Relaxed crystal structures

RhIrCu2Zn4 (P4/mmm), relaxed in r2SCAN:
{"group": "P4/mmm", "cell": {"a": 3.915, "c": 6.785}, "sites": [["Rh", "1a", 0, 0, 0], ["Ir", "1d", 0.5, 0.5, 0.5], ["Cu", "1c", 0.5, 0.5, 0], ["Cu", "1b", 0, 0, 0.5], ["Zn", "4i", 0, 0.5, 0.2485]]}

RuIrCu2Zn4 (P4/mmm), relaxed in r2SCAN:
{"group": "P4/mmm", "cell": {"a": 4.173, "c": 5.967}, "sites": [["Ru", "1a", 0, 0, 0], ["Ir", "1d", 0.5, 0.5, 0.5], ["Cu", "1c", 0.5, 0.5, 0], ["Cu", "1b", 0, 0, 0.5], ["Zn", "4i", 0, 0.5, 0.2483]]}

IrPtCu2Zn4 (P4/mmm), relaxed in r2SCAN:
{"group": "P4/mmm", "cell": {"a": 3.837, "c": 7.195}, "sites": [["Pt", "1a", 0, 0, 0], ["Ir", "1d", 0.5, 0.5, 0.5], ["Cu", "1c", 0.5, 0.5, 0], ["Cu", "1b", 0, 0, 0.5], ["Zn", "4i", 0, 0.5, 0.2536]]}

RuIrCu2Zn4 (P4/mmm), relaxed in r2SCAN:
{"group": "P4/mmm", "cell": {"a": 4.3, "c": 5.616}, "sites": [["Ru", "1a", 0, 0, 0], ["Ir", "1c", 0.5, 0.5, 0], ["Cu", "1d", 0.5, 0.5, 0.5], ["Cu", "1b", 0, 0, 0.5], ["Zn", "4i", 0, 0.5, 0.2535]]}

RuIrZn2 (P4/mmm), relaxed in r2SCAN:
{"group": "P4/mmm", "cell": {"a": 3.893, "c": 3.673}, "sites": [["Ru", "1a", 0, 0, 0], ["Ir", "1c", 0.5, 0.5, 0], ["Zn", "2e", 0, 0.5, 0.5]]}

RuIrCu2Zn4 (Amm2), relaxed in r2SCAN:
{"group": "Amm2", "cell": {"a": 4.256, "b": 5.588, "c": 8.716}, "sites": [["Ru", "2a", 0, 0, 0.3333], ["Cu", "2a", 0, 0, 0.8168], ["Zn", "4d", 0, 0.2389, 0.0771], ["Ir", "2b", 0.5, 0, 0.6186], ["Cu", "2b", 0.5, 0, 0.1359], ["Zn", "4e", 0.5, 0.2416, 0.8729]]}

OsIrCu2Zn4 (Amm2), relaxed in r2SCAN:
{"group": "Amm2", "cell": {"a": 4.267, "b": 5.602, "c": 8.715}, "sites": [["Os", "2a", 0, 0, 0.3333], ["Cu", "2a", 0, 0, 0.8144], ["Zn", "4d", 0, 0.2372, 0.0768], ["Ir", "2b", 0.5, 0, 0.6143], ["Cu", "2b", 0.5, 0, 0.1378], ["Zn", "4e", 0.5, 0.2384, 0.8709]]}
